Relaxed surfaces of TiMoC2 (R-3m)

Miller indices refer to the conventional cell with roughly a = 3.1 Å, c = 15.0 Å. A slab's termination, or an adsorbate's site, needn't be the most stable one. Unless it was free, the lattice is the bulk crystal's, which may come from another functional.

A (10-14) slab (8 C, 4 Mo and 4 Ti atoms), relaxed in r2SCAN:
16
Lattice="3.0521 0 0 0 6.1512 0 0 0 21.2187" pbc="T T F"
C 0 0.012 7.337
C 0 3.063 7.316
Ti 1.526 4.616 7.439
Mo 1.526 1.534 7.542
C 1.526 1.501 9.5
C 1.526 4.612 9.474
Mo 0 3.094 9.566
Ti 0 6.093 9.587
Ti 1.526 1.572 11.631
C 0 0.013 11.718
C 0 3.054 11.745
Mo 1.526 4.572 11.653
Mo 0 6.131 13.677
Ti 0 3.05 13.78
C 1.526 1.503 13.881
C 1.526 4.602 13.903

A (10-14) slab with H added as an adsorbate (16 C, 1 H, 8 Mo and 8 Ti atoms), relaxed in r2SCAN with the first 16 atoms held:
33
Lattice="6.1043 0 0 0 6.1512 0 0 0 21.2187" pbc="T T F"
C 0 0.012 6.087
C 3.052 0.012 6.087
C 0 3.063 6.066
C 3.052 3.063 6.066
Ti 1.526 4.616 6.189
Ti 4.578 4.616 6.189
Mo 1.526 1.534 6.292
Mo 4.578 1.534 6.292
C 1.526 4.612 8.224
C 4.578 4.612 8.224
C 1.526 1.501 8.25
C 4.578 1.501 8.25
Mo 0 3.094 8.316
Mo 3.052 3.094 8.316
Ti 0 6.093 8.337
Ti 3.052 6.093 8.337
Ti 1.531 1.568 10.362
Ti 4.565 1.568 10.375
Mo 1.612 4.58 10.398
Mo 4.495 4.579 10.406
C 3.047 0.043 10.452
C 3.05 3.02 10.509
C 0 3.079 10.487
C 0.002 6.145 10.456
Mo 3.076 6.102 12.425
Mo 6.077 6.105 12.405
Ti 3.076 3.065 12.53
Ti 6.075 3.094 12.493
C 4.58 1.491 12.641
C 1.525 4.604 12.654
C 4.574 4.602 12.669
C 1.52 1.498 12.785
H 1.506 1.887 13.842

A (10-14) slab with OH added as an adsorbate (16 C, 1 H, 8 Mo, 1 O and 8 Ti atoms), relaxed in r2SCAN with the first 16 atoms held:
34
Lattice="6.1043 0 0 0 6.1512 0 0 0 21.2187" pbc="T T F"
C 0 0.012 6.087
C 3.052 0.012 6.087
C 0 3.063 6.066
C 3.052 3.063 6.066
Ti 1.526 4.616 6.189
Ti 4.578 4.616 6.189
Mo 1.526 1.534 6.292
Mo 4.578 1.534 6.292
C 1.526 4.612 8.224
C 4.578 4.612 8.224
C 1.526 1.501 8.25
C 4.578 1.501 8.25
Mo 0 3.094 8.316
Mo 3.052 3.094 8.316
Ti 0 6.093 8.337
Ti 3.052 6.093 8.337
Ti 1.559 1.587 10.393
Ti 4.544 1.589 10.392
Mo 1.638 4.522 10.398
Mo 4.469 4.524 10.389
C 3.053 0.019 10.46
C 3.053 3.001 10.525
C 0.001 3.07 10.481
C 0.002 6.134 10.467
Mo 0.002 6.143 12.39
Mo 3.057 6.086 12.428
Ti 6.099 3.055 12.502
C 1.502 1.463 12.612
C 4.594 1.468 12.619
C 1.525 4.588 12.633
C 4.579 4.593 12.618
Ti 3.046 3.005 12.91
O 3.049 3.006 14.746
H 2.499 3.536 15.326

A (10-14) slab (16 C, 8 Mo and 8 Ti atoms), relaxed in r2SCAN with the first 16 atoms held:
32
Lattice="6.1043 0 0 0 6.1512 0 0 0 21.2187" pbc="T T F"
C 0 0.012 6.087
C 3.052 0.012 6.087
C 0 3.063 6.066
C 3.052 3.063 6.066
Ti 1.526 4.616 6.189
Ti 4.578 4.616 6.189
Mo 1.526 1.534 6.292
Mo 4.578 1.534 6.292
C 1.526 4.612 8.224
C 4.578 4.612 8.224
C 1.526 1.501 8.25
C 4.578 1.501 8.25
Mo 0 3.094 8.316
Mo 3.052 3.094 8.316
Ti 0 6.093 8.337
Ti 3.052 6.093 8.337
Ti 1.536 1.563 10.38
Ti 4.567 1.564 10.38
Mo 1.612 4.561 10.401
Mo 4.491 4.562 10.401
C 3.052 0.033 10.456
C 3.052 3.01 10.499
C 0 3.071 10.485
C 0 6.134 10.468
Mo 3.051 6.118 12.428
Mo 6.103 6.121 12.412
Ti 3.05 3.024 12.542
Ti 6.103 3.049 12.507
C 1.523 1.488 12.627
C 4.579 1.488 12.627
C 1.527 4.589 12.647
C 4.574 4.589 12.647

A (10-14) slab with H added as an adsorbate (16 C, 1 H, 8 Mo and 8 Ti atoms), relaxed in HSE06+D4 with the first 16 atoms held:
33
Lattice="6.1043 0 0 0 6.1512 0 0 0 21.2187" pbc="T T F"
C 0 0.012 6.087
C 3.052 0.012 6.087
C 0 3.063 6.066
C 3.052 3.063 6.066
Ti 1.526 4.616 6.189
Ti 4.578 4.616 6.189
Mo 1.526 1.534 6.292
Mo 4.578 1.534 6.292
C 1.526 4.612 8.224
C 4.578 4.612 8.224
C 1.526 1.501 8.25
C 4.578 1.501 8.25
Mo 0 3.094 8.316
Mo 3.052 3.094 8.316
Ti 0 6.093 8.337
Ti 3.052 6.093 8.337
Ti 1.532 1.573 10.328
Ti 4.562 1.574 10.336
C 3.05 0.059 10.394
Mo 1.645 4.583 10.359
Mo 4.468 4.591 10.372
C 0 6.143 10.413
C 3.05 3.011 10.471
C 0.002 3.09 10.45
Mo 6.07 6.11 12.335
Ti 6.079 3.107 12.42
Mo 3.071 6.084 12.353
Ti 3.079 3.057 12.463
C 4.585 1.482 12.56
C 1.528 4.603 12.594
C 4.573 4.602 12.6
C 1.52 1.498 12.688
H 1.522 1.849 13.757

A (10-14) slab (16 C, 8 Mo and 8 Ti atoms), relaxed in HSE06+D4 with the first 16 atoms held:
32
Lattice="6.1043 0 0 0 6.1512 0 0 0 21.2187" pbc="T T F"
C 0 0.012 6.087
C 3.052 0.012 6.087
C 0 3.063 6.066
C 3.052 3.063 6.066
Ti 1.526 4.616 6.189
Ti 4.578 4.616 6.189
Mo 1.526 1.534 6.292
Mo 4.578 1.534 6.292
C 1.526 4.612 8.224
C 4.578 4.612 8.224
C 1.526 1.501 8.25
C 4.578 1.501 8.25
Mo 0 3.094 8.316
Mo 3.052 3.094 8.316
Ti 0 6.093 8.337
Ti 3.052 6.093 8.337
Ti 1.539 1.574 10.342
Ti 4.564 1.575 10.342
C 3.052 0.05 10.401
C 0 3.085 10.447
Mo 1.644 4.571 10.366
Mo 4.46 4.572 10.366
C 0 6.144 10.427
C 3.052 3.004 10.461
Mo 6.103 6.14 12.343
Ti 6.103 3.073 12.44
Mo 3.051 6.104 12.354
Ti 3.05 3.014 12.48
C 1.516 1.485 12.551
C 4.586 1.485 12.551
C 1.531 4.593 12.587
C 4.57 4.593 12.587

A (10-14) slab with OH added as an adsorbate (16 C, 1 H, 8 Mo, 1 O and 8 Ti atoms), relaxed in HSE06+D4 with the first 16 atoms held:
34
Lattice="6.1043 0 0 0 6.1512 0 0 0 21.2187" pbc="T T F"
C 0 0.012 6.087
C 3.052 0.012 6.087
C 0 3.063 6.066
C 3.052 3.063 6.066
Ti 1.526 4.616 6.189
Ti 4.578 4.616 6.189
Mo 1.526 1.534 6.292
Mo 4.578 1.534 6.292
C 1.526 4.612 8.224
C 4.578 4.612 8.224
C 1.526 1.501 8.25
C 4.578 1.501 8.25
Mo 0 3.094 8.316
Mo 3.052 3.094 8.316
Ti 0 6.093 8.337
Ti 3.052 6.093 8.337
C 3.054 0.024 10.413
Ti 1.562 1.6 10.357
Ti 4.541 1.6 10.356
C 0 3.077 10.441
Mo 1.656 4.524 10.363
Mo 4.451 4.524 10.354
C 0.002 6.143 10.424
C 3.053 2.996 10.498
Mo 0.004 0.01 12.322
Ti 6.097 3.074 12.439
Mo 3.058 6.059 12.359
C 1.495 1.456 12.538
C 4.603 1.461 12.542
C 1.527 4.588 12.571
C 4.577 4.594 12.557
Ti 3.045 2.988 12.823
O 3.052 2.972 14.645
H 2.465 3.409 15.258
